Relaxed crystal structures

KVMo2O8 (P-3m1), relaxed in r2SCAN+rVV10:
{"group": "P-3m1", "cell": {"a": 5.654, "c": 6.858}, "sites": [["K", "1a", 0, 0, 0], ["V", "1b", 0, 0, 0.5], ["Mo", "2d", "1/3", "2/3", 0.7522], ["O", "2d", "1/3", "2/3", 0.0042], ["O", "6i", 0.1614, 0.8386, 0.6676]]}

KNbV2O8 (P-3m1), relaxed in r2SCAN+rVV10:
{"group": "P-3m1", "cell": {"a": 5.58, "c": 7.039}, "sites": [["K", "1a", 0, 0, 0], ["Nb", "1b", 0, 0, 0.5], ["V", "2d", "1/3", "2/3", 0.7483], ["O", "2d", "1/3", "2/3", 0.977], ["O", "6i", 0.163, 0.837, 0.667]]}

K2TiV2O8 (P-3m1), relaxed in r2SCAN+rVV10:
{"group": "P-3m1", "cell": {"a": 5.587, "c": 8.25}, "sites": [["K", "2d", "1/3", "2/3", 0.2117], ["Ti", "1b", 0, 0, 0.5], ["V", "2d", "1/3", "2/3", 0.7012], ["O", "2d", "1/3", "2/3", 0.8994], ["O", "6i", 0.1637, 0.8363, 0.6364]]}

K3Nb3V2O14 (P-3m1), relaxed in r2SCAN+rVV10:
{"group": "P-3m1", "cell": {"a": 5.593, "c": 12.021}, "sites": [["Nb", "1a", 0, 0, 0], ["O", "6i", 0.1685, 0.8315, 0.0949], ["K", "2d", "1/3", "2/3", 0.91], ["Nb", "2d", "1/3", "2/3", 0.1903], ["O", "6i", 0.4998, 0.5002, 0.2885], ["V", "2d", "1/3", "2/3", 0.6583], ["O", "2d", "1/3", "2/3", 0.5239], ["K", "1b", 0, 0, 0.5]]}

K4Nb4V2O17 (P-3m1), relaxed in r2SCAN+rVV10:
{"group": "P-3m1", "cell": {"a": 5.598, "c": 13.936}, "sites": [["K", "1a", 0, 0, 0], ["O", "3e", 0.5, 0, 0], ["Nb", "2d", "1/3", "2/3", 0.0847], ["O", "6i", 0.1645, 0.8355, 0.1647], ["K", "2d", "1/3", "2/3", 0.8403], ["Nb", "2c", 0, 0, 0.2464], ["O", "6i", 0.8344, 0.1656, 0.3328], ["V", "2d", "1/3", "2/3", 0.6209], ["O", "2d", "1/3", "2/3", 0.5053], ["K", "1b", 0, 0, 0.5]]}

K10Nb10V6O45 (P-3m1), relaxed in r2SCAN+rVV10:
{"group": "P-3m1", "cell": {"a": 5.613, "c": 37.838}, "sites": [["K", "1a", 0, 0, 0], ["O", "3e", 0.5, 0, 0], ["Nb", "2d", "1/3", "2/3", 0.0305], ["O", "6i", 0.1666, 0.8334, 0.061], ["K", "2d", "1/3", "2/3", 0.9387], ["Nb", "2c", 0, 0, 0.0916], ["O", "6i", 0.8331, 0.1669, 0.1222], ["K", "2d", "1/3", "2/3", 0.1216], ["Nb", "2d", "1/3", "2/3", 0.8467], ["O", "6i", 0.4979, 0.5021, 0.1827], ["K", "2c", 0, 0, 0.1805], ["Nb", "2d", "1/3", "2/3", 0.2129], ["O", "6i", 0.1667, 0.8333, 0.2439], ["V", "2c", 0, 0, 0.2607], ["O", "2c", 0, 0, 0.3033], ["K", "2d", "1/3", "2/3", 0.6888], ["O", "2d", "1/3", "2/3", 0.3199], ["V", "2d", "1/3", "2/3", 0.3626], ["O", "6i", 0.1641, 0.8359, 0.3771], ["Nb", "2c", 0, 0, 0.4072], ["O", "6i", 0.8366, 0.1634, 0.4382], ["V", "2d", "1/3", "2/3", 0.5468], ["O", "2d", "1/3", "2/3", 0.5043], ["K", "1b", 0, 0, 0.5]]}

K8Nb8V6O39 (P-3m1), relaxed in r2SCAN+rVV10:
{"group": "P-3m1", "cell": {"a": 5.605, "c": 32.868}, "sites": [["K", "1a", 0, 0, 0], ["O", "3e", 0.5, 0, 0], ["Nb", "2d", "1/3", "2/3", 0.0352], ["O", "6i", 0.1664, 0.8336, 0.0705], ["K", "2d", "1/3", "2/3", 0.9303], ["Nb", "2c", 0, 0, 0.1063], ["O", "6i", 0.8311, 0.1689, 0.1401], ["K", "2d", "1/3", "2/3", 0.1382], ["Nb", "2d", "1/3", "2/3", 0.8253], ["O", "6i", 0.501, 0.499, 0.2113], ["V", "2d", "1/3", "2/3", 0.2309], ["O", "2d", "1/3", "2/3", 0.2799], ["K", "2d", "1/3", "2/3", 0.7177], ["O", "2c", 0, 0, 0.287], ["V", "2c", 0, 0, 0.336], ["O", "6i", 0.8301, 0.1699, 0.3534], ["Nb", "2d", "1/3", "2/3", 0.6109], ["O", "6i", 0.5027, 0.4973, 0.4238], ["V", "2d", "1/3", "2/3", 0.4407], ["O", "2d", "1/3", "2/3", 0.4898], ["K", "1b", 0, 0, 0.5]]}

KNbV2O8 (R-3m), relaxed in r2SCAN+rVV10:
{"group": "R-3m", "cell": {"a": 5.602, "c": 21.969}, "sites": [["Nb", "3a", 0, 0, 0], ["K", "3b", 0, 0, 0.5], ["V", "6c", 0, 0, 0.2555], ["O", "6c", 0, 0, 0.182], ["O", "18h", 0.8358, 0.1642, 0.0522]]}

K11Nb11V6O48 (P-3m1), relaxed in r2SCAN+rVV10:
{"group": "P-3m1", "cell": {"a": 5.596, "c": 39.899}, "sites": [["Nb", "1a", 0, 0, 0], ["O", "6i", 0.1667, 0.8333, 0.029], ["K", "2d", "1/3", "2/3", 0.9708], ["Nb", "2d", "1/3", "2/3", 0.0581], ["O", "6i", 0.5003, 0.4997, 0.0871], ["K", "2c", 0, 0, 0.0865], ["Nb", "2d", "1/3", "2/3", 0.8833], ["O", "6i", 0.8355, 0.1645, 0.1446], ["K", "2d", "1/3", "2/3", 0.143], ["Nb", "2c", 0, 0, 0.1731], ["O", "6i", 0.1656, 0.8344, 0.2033], ["V", "2d", "1/3", "2/3", 0.2195], ["O", "2d", "1/3", "2/3", 0.2599], ["K", "2c", 0, 0, 0.2618], ["O", "2d", "1/3", "2/3", 0.7367], ["V", "2d", "1/3", "2/3", 0.6963], ["O", "6i", 0.8344, 0.1656, 0.3201], ["Nb", "2c", 0, 0, 0.3508], ["O", "6i", 0.1666, 0.8334, 0.3783], ["K", "2d", "1/3", "2/3", 0.6222], ["Nb", "2d", "1/3", "2/3", 0.406], ["O", "6i", 0.4998, 0.5002, 0.4359], ["V", "2d", "1/3", "2/3", 0.5479], ["O", "2d", "1/3", "2/3", 0.5074], ["K", "1b", 0, 0, 0.5]]}

K3Nb3V2O14 (P-3m1), relaxed in r2SCAN:
{"group": "P-3m1", "cell": {"a": 5.601, "c": 12.46}, "sites": [["Nb", "1a", 0, 0, 0], ["O", "6i", 0.1685, 0.8315, 0.0917], ["K", "2d", "1/3", "2/3", 0.9129], ["Nb", "2d", "1/3", "2/3", 0.1839], ["O", "6i", 0.4999, 0.5001, 0.2788], ["V", "2d", "1/3", "2/3", 0.6697], ["O", "2d", "1/3", "2/3", 0.5398], ["K", "1b", 0, 0, 0.5]]}

Rb2K2Nb4V2O17 (P-3m1), relaxed in r2SCAN+rVV10:
{"group": "P-3m1", "cell": {"a": 5.616, "c": 14.352}, "sites": [["Rb", "1a", 0, 0, 0], ["O", "3e", 0.5, 0, 0], ["Nb", "2d", "1/3", "2/3", 0.0831], ["O", "6i", 0.1653, 0.8347, 0.1617], ["K", "2d", "1/3", "2/3", 0.845], ["Nb", "2c", 0, 0, 0.2405], ["O", "6i", 0.8341, 0.1659, 0.3236], ["V", "2d", "1/3", "2/3", 0.632], ["O", "2d", "1/3", "2/3", 0.5197], ["Rb", "1b", 0, 0, 0.5]]}
